Relaxed structures from a DFT study of TaCl5 adsorbed on amorphous SiO2 with 4.1 Si-CH3 per nm²

They can include metastable forms and reference structures, such as a clean host or a free molecule. Learned potentials proposed many of the starting structures, and made any amorphous part.

A slab (C6Cl5H24O54Si29Ta), relaxed in r2SCAN+rVV10 with the first 34 atoms held:
119
Lattice="12.0481 0 0 -0.1842 12.0409 0 0 0 32" pbc="T T F"
H 6.495 8.504 5
H 1.397 2.37 5.221
H 5.891 4.253 5.189
H 11.44 11.547 5.236
O 0.269 11.591 5.618
O 0.771 2.226 5.933
O 8.161 3.645 6.092
H 10.633 4.226 6.212
Si 6.606 3.958 6.436
Si 6.571 8.685 6.449
Si 0.771 0.764 6.654
O 7.192 10.182 6.744
H 2.94 4.14 6.884
Si 9.444 3.98 7.027
O 5.941 2.668 7.147
O 7.549 7.546 7.092
O 5.076 8.57 7.086
O 2.237 0.405 7.21
O 6.488 5.182 7.481
O 9.145 0.083 7.704
O 11.695 0.874 7.784
O 9.067 5.368 7.81
O 3.884 10.753 7.875
O 9.703 2.679 7.951
Si 7.654 6.183 7.968
Si 7.948 10.878 8
Si 3.326 0.06 8.346
Si 10.2 1.178 8.301
Si 4.285 9.267 8.312
O 8.806 9.659 8.647
O 2.967 8.441 8.835
O 6.863 11.426 9.101
O 5.329 9.28 9.562
O 2.308 11.819 9.685
Si 2.991 4.298 8.334
O 2.976 5.893 8.472
O 4.465 1.166 8.655
Si 5.351 2.518 8.662
O 4.362 3.745 8.984
O 1.776 3.614 9.168
O 7.339 6.441 9.534
Si 2.861 7.027 9.584
O 6.505 2.615 9.806
O 10.33 1.084 9.901
Si 9.217 9.486 10.21
O 1.431 6.838 10.329
O 10.691 10.043 10.495
O 11.683 3.283 10.558
O 4.161 7.014 10.566
Si 1.253 3.327 10.677
O 9.046 7.97 10.708
Si 7.095 11.455 10.713
O 8.993 3.146 10.809
Si 10.417 2.342 10.921
Si 4.99 8.386 10.909
Si 7.553 2.403 11.024
Si 7.713 7.082 10.97
Si 2.019 0.296 11.139
O 7.918 0.838 11.068
O 8.186 10.347 11.094
O 1.921 1.933 11.215
O 0.362 11.773 11.414
O 6.428 7.951 11.511
O 1.621 4.595 11.665
O 5.867 11.227 11.736
Si 1.159 6.163 11.777
O 3.967 9.23 11.831
Si 11.408 10.595 11.835
O 8.086 6.016 12.104
O 2.817 11.657 12.239
O 10.717 1.796 12.395
O 11.7 6.282 12.379
O 0.164 9.298 12.386
O 7.01 2.728 12.521
O 1.93 7.178 12.812
Si 3.392 10.291 12.914
O 10.374 11.249 12.91
H 10.332 4.277 13.14
H 8.844 3.445 13.289
Si 1.152 8.506 13.386
Si 5.98 11.199 13.4
Si 10.287 0.718 13.53
Si 8.578 5.844 13.66
H 7.112 9.097 13.694
H 8.307 10.384 13.712
C 9.431 4.216 13.75
O 2.273 9.55 13.825
O 6.169 0.681 13.919
O 8.719 1.016 13.854
Si 7.296 1.83 13.893
O 4.563 10.634 13.94
Si 11.374 6.507 13.994
C 7.307 10.114 14.036
O 9.806 6.883 14.056
H 0.231 4.235 14.213
H 6.298 5.543 14.525
O 0.145 7.899 14.56
H 6.833 7.217 14.673
H 0.323 0.889 14.795
H 9.718 3.916 14.755
C 7.15 6.177 14.776
C 0.109 5.084 14.886
C 11.309 1.007 15.023
H 7.273 10.12 15.128
H 1.101 5.401 15.216
H 11.155 2.025 15.386
C 7.045 2.784 15.442
H 6.035 3.199 15.447
H 7.747 3.587 15.638
H 11.064 0.314 15.828
H 11.619 4.752 15.77
H 7.411 6.017 15.823
Cl 10.07 9.671 15.987
H 7.104 2.071 16.268
Cl 1.128 10.546 16.369
Ta -0.112 8.681 16.925
Cl 1.832 7.428 17.08
Cl 10.647 6.754 17.242
Cl 11.706 9.308 19.077

A slab (C6Cl5H24O54Si29Ta), relaxed in r2SCAN+rVV10 with the first 34 atoms held:
119
Lattice="12.0481 0 0 -0.1842 12.0409 0 0 0 32" pbc="T T F"
H 6.495 8.504 5
H 1.397 2.37 5.221
H 5.891 4.253 5.189
H 11.44 11.547 5.236
O 0.269 11.591 5.618
O 0.771 2.226 5.933
O 8.161 3.645 6.092
H 10.633 4.226 6.212
Si 6.606 3.958 6.436
Si 6.571 8.685 6.449
Si 0.771 0.764 6.654
O 7.192 10.182 6.744
H 2.94 4.14 6.884
Si 9.444 3.98 7.027
O 5.941 2.668 7.147
O 7.549 7.546 7.092
O 5.076 8.57 7.086
O 2.237 0.405 7.21
O 6.488 5.182 7.481
O 9.145 0.083 7.704
O 11.695 0.874 7.784
O 9.067 5.368 7.81
O 3.884 10.753 7.875
O 9.703 2.679 7.951
Si 7.654 6.183 7.968
Si 7.948 10.878 8
Si 3.326 0.06 8.346
Si 10.2 1.178 8.301
Si 4.285 9.267 8.312
O 8.806 9.659 8.647
O 2.967 8.441 8.835
O 6.863 11.426 9.101
O 5.329 9.28 9.562
O 2.308 11.819 9.685
Si 2.994 4.306 8.335
O 2.985 5.9 8.478
O 4.468 1.165 8.659
Si 5.356 2.519 8.666
O 4.364 3.745 8.984
O 1.776 3.633 9.173
O 7.335 6.453 9.528
Si 2.848 7.03 9.594
O 6.512 2.623 9.814
O 10.332 1.087 9.902
Si 9.226 9.487 10.203
O 1.423 6.82 10.343
O 10.705 10.053 10.439
O 11.708 3.27 10.588
O 4.15 7.025 10.578
Si 1.278 3.344 10.69
O 9.049 7.975 10.714
Si 7.102 11.451 10.711
O 9.014 3.138 10.824
Si 10.438 2.332 10.938
Si 4.987 8.391 10.911
Si 7.567 2.405 11.029
Si 7.712 7.085 10.964
Si 2.029 0.326 11.129
O 7.914 0.837 11.069
O 8.204 10.355 11.092
O 1.978 1.959 11.214
O 0.344 11.861 11.365
O 6.428 7.955 11.51
O 1.655 4.599 11.685
O 5.882 11.204 11.744
Si 1.172 6.162 11.812
O 3.974 9.244 11.841
Si 11.457 10.616 11.752
O 8.072 5.992 12.076
O 0.336 9.366 12.194
O 2.81 11.673 12.238
O 10.731 1.771 12.411
O 11.723 6.209 12.449
O 7.046 2.723 12.537
O 1.956 7.211 12.8
Si 3.388 10.31 12.91
O 10.409 11.198 12.863
H 10.394 4.314 13.195
H 8.909 3.455 13.305
Si 1.164 8.558 13.326
Si 6.007 11.177 13.405
Si 10.313 0.654 13.511
Si 8.569 5.851 13.633
H 7.121 9.06 13.643
H 8.323 10.335 13.711
C 9.47 4.246 13.769
O 6.205 0.66 13.914
O 8.751 0.971 13.851
Si 7.338 1.806 13.895
O 2.274 9.596 13.851
O 4.567 10.645 13.946
Si 11.326 6.657 14.009
O 9.733 6.964 14.004
C 7.321 10.061 14.027
O 0.064 8.051 14.39
H 6.296 5.447 14.469
H 6.737 7.149 14.597
C 7.108 6.13 14.727
H 0.345 0.663 14.798
H 9.72 3.966 14.791
H -0.056 4.402 14.858
C 11.335 0.81 15.028
H 7.282 10.027 15.118
C 11.957 5.422 15.237
H 11.22 1.792 15.491
C 7.095 2.744 15.455
H 6.063 3.102 15.491
H 0.924 5.716 15.514
H 7.757 3.585 15.624
H 11.053 0.053 15.762
H 7.349 5.999 15.784
Cl 3.168 0.602 15.91
H 11.359 5.428 16.151
H 7.216 2.035 16.277
Cl 4.236 8.662 16.511
Cl 1.339 10.058 16.951
Ta 3.542 10.76 17.075
Cl 5.762 11.467 17.11
Cl 3.384 11.04 19.306

A slab (C6Cl5H24O54Si29Ta), relaxed in r2SCAN+rVV10 with the first 34 atoms held:
119
Lattice="12.0481 0 0 -0.1842 12.0409 0 0 0 32" pbc="T T F"
H 6.495 8.504 5
H 1.397 2.37 5.221
H 5.891 4.253 5.189
H 11.44 11.547 5.236
O 0.269 11.591 5.618
O 0.771 2.226 5.933
O 8.161 3.645 6.092
H 10.633 4.226 6.212
Si 6.606 3.958 6.436
Si 6.571 8.685 6.449
Si 0.771 0.764 6.654
O 7.192 10.182 6.744
H 2.94 4.14 6.884
Si 9.444 3.98 7.027
O 5.941 2.668 7.147
O 7.549 7.546 7.092
O 5.076 8.57 7.086
O 2.237 0.405 7.21
O 6.488 5.182 7.481
O 9.145 0.083 7.704
O 11.695 0.874 7.784
O 9.067 5.368 7.81
O 3.884 10.753 7.875
O 9.703 2.679 7.951
Si 7.654 6.183 7.968
Si 7.948 10.878 8
Si 3.326 0.06 8.346
Si 10.2 1.178 8.301
Si 4.285 9.267 8.312
O 8.806 9.659 8.647
O 2.967 8.441 8.835
O 6.863 11.426 9.101
O 5.329 9.28 9.562
O 2.308 11.819 9.685
Si 2.994 4.306 8.335
O 2.984 5.9 8.478
O 4.468 1.165 8.659
Si 5.355 2.519 8.666
O 4.364 3.745 8.984
O 1.775 3.633 9.173
O 7.335 6.453 9.528
Si 2.848 7.03 9.594
O 6.512 2.623 9.813
O 10.332 1.087 9.902
Si 9.226 9.487 10.203
O 1.423 6.82 10.343
O 10.704 10.053 10.44
O 11.708 3.27 10.588
O 4.15 7.025 10.578
Si 1.278 3.344 10.69
O 9.049 7.975 10.715
Si 7.102 11.451 10.711
O 9.014 3.138 10.823
Si 10.438 2.332 10.937
Si 4.987 8.391 10.911
Si 7.567 2.406 11.028
Si 7.712 7.086 10.964
Si 2.028 0.326 11.129
O 7.913 0.837 11.069
O 8.204 10.355 11.092
O 1.978 1.959 11.214
O 0.344 11.862 11.364
O 6.428 7.955 11.51
O 1.655 4.599 11.685
O 5.882 11.204 11.744
Si 1.172 6.162 11.812
O 3.974 9.244 11.841
Si 11.456 10.616 11.753
O 8.072 5.993 12.076
O 0.335 9.367 12.195
O 2.81 11.672 12.238
O 10.73 1.772 12.412
O 11.723 6.21 12.449
O 7.045 2.724 12.536
O 1.956 7.211 12.8
Si 3.388 10.309 12.91
O 10.409 11.198 12.864
H 10.393 4.315 13.195
H 8.908 3.455 13.304
Si 1.163 8.558 13.326
Si 6.006 11.178 13.405
Si 10.311 0.655 13.511
Si 8.569 5.851 13.634
H 7.119 9.062 13.65
H 8.323 10.337 13.713
O 8.749 0.972 13.849
C 9.469 4.246 13.769
O 6.203 0.663 13.913
Si 7.336 1.807 13.893
O 2.274 9.596 13.851
O 4.567 10.645 13.946
Si 11.326 6.657 14.01
O 9.733 6.964 14.004
C 7.32 10.065 14.03
O 0.064 8.051 14.39
H 6.295 5.45 14.469
H 6.739 7.15 14.601
C 7.108 6.13 14.728
H 0.339 0.66 14.806
H 9.72 3.966 14.79
H -0.058 4.401 14.859
C 11.329 0.813 15.03
H 7.281 10.035 15.121
C 11.958 5.421 15.237
H 11.216 1.798 15.488
C 7.094 2.746 15.453
H 6.063 3.106 15.488
H 0.926 5.715 15.511
H 7.758 3.586 15.623
H 11.04 0.061 15.768
H 7.349 5.997 15.785
Cl 3.175 0.649 15.863
H 11.362 5.429 16.152
H 7.213 2.037 16.276
Cl 4.186 8.704 16.547
Cl 1.302 10.142 16.926
Ta 3.512 10.821 17.065
Cl 5.741 11.496 17.111
Cl 3.33 11.15 19.288

A slab (C6H24O54Si29), relaxed in r2SCAN+rVV10 with the first 34 atoms held:
113
Lattice="12.0481 0 0 -0.1842 12.0409 0 0 0 28" pbc="T T F"
H 6.495 8.504 5
H 1.397 2.37 5.221
H 5.891 4.253 5.189
H 11.44 11.547 5.236
O 0.269 11.591 5.618
O 0.771 2.226 5.933
O 8.161 3.645 6.092
H 10.633 4.226 6.212
Si 6.606 3.958 6.436
Si 6.571 8.685 6.449
Si 0.771 0.764 6.654
O 7.192 10.182 6.744
H 2.94 4.14 6.884
Si 9.444 3.98 7.027
O 5.941 2.668 7.147
O 7.549 7.546 7.092
O 5.076 8.57 7.086
O 2.237 0.405 7.21
O 6.488 5.182 7.481
O 9.145 0.083 7.704
O 11.695 0.874 7.784
O 9.067 5.368 7.81
O 3.884 10.753 7.875
O 9.703 2.679 7.951
Si 7.654 6.183 7.968
Si 7.948 10.878 8
Si 3.326 0.06 8.346
Si 10.2 1.178 8.301
Si 4.285 9.267 8.312
O 8.806 9.659 8.647
O 2.967 8.441 8.835
O 6.863 11.426 9.101
O 5.329 9.28 9.562
O 2.308 11.819 9.685
Si 2.996 4.306 8.335
O 2.988 5.9 8.479
O 4.468 1.165 8.659
Si 5.356 2.518 8.666
O 4.366 3.745 8.985
O 1.779 3.63 9.172
O 7.332 6.455 9.527
Si 2.849 7.031 9.594
O 6.513 2.623 9.814
O 10.333 1.086 9.901
Si 9.224 9.485 10.203
O 1.421 6.818 10.339
O 10.703 10.048 10.438
O 11.709 3.271 10.583
O 4.147 7.028 10.582
Si 1.28 3.34 10.688
O 9.045 7.974 10.716
Si 7.104 11.454 10.711
O 9.017 3.141 10.821
Si 10.44 2.333 10.933
Si 4.982 8.397 10.916
Si 7.571 2.407 11.026
Si 7.706 7.088 10.963
Si 2.027 0.32 11.131
O 7.922 0.839 11.066
O 8.204 10.356 11.093
O 1.976 1.956 11.215
O 0.339 11.86 11.356
O 6.425 7.959 11.512
O 1.653 4.597 11.683
Si 11.459 10.612 11.748
O 5.884 11.218 11.743
Si 1.169 6.159 11.806
O 3.97 9.248 11.848
O 8.066 5.99 12.071
O 0.338 9.364 12.192
O 2.795 11.663 12.247
O 10.735 1.773 12.406
O 11.718 6.209 12.439
O 7.052 2.723 12.537
O 1.951 7.203 12.799
Si 3.384 10.307 12.932
O 10.415 11.196 12.863
H 10.398 4.316 13.17
H 8.921 3.446 13.293
Si 1.164 8.554 13.324
Si 5.997 11.186 13.404
Si 10.32 0.654 13.504
Si 8.57 5.841 13.625
H 7.113 9.071 13.698
H 8.319 10.346 13.711
O 8.76 0.97 13.85
C 9.479 4.241 13.752
O 6.211 0.668 13.927
Si 7.348 1.807 13.892
O 2.269 9.584 13.865
O 4.568 10.655 13.945
Si 11.323 6.654 14
O 9.729 6.958 14.001
C 7.318 10.085 14.042
O 0.058 8.047 14.385
H 6.302 5.419 14.464
H 6.732 7.121 14.603
C 7.11 6.104 14.725
H 0.356 0.7 14.784
H 9.741 3.964 14.771
H -0.049 4.398 14.836
C 11.345 0.823 15.019
H 7.289 10.089 15.135
C 11.958 5.414 15.223
H 11.209 1.802 15.483
C 7.122 2.744 15.458
H 6.104 3.135 15.494
H 0.923 5.712 15.503
H 7.811 3.562 15.637
H 11.078 0.059 15.753
H 7.356 5.965 15.779
H 11.358 5.41 16.136
H 7.221 2.025 16.274
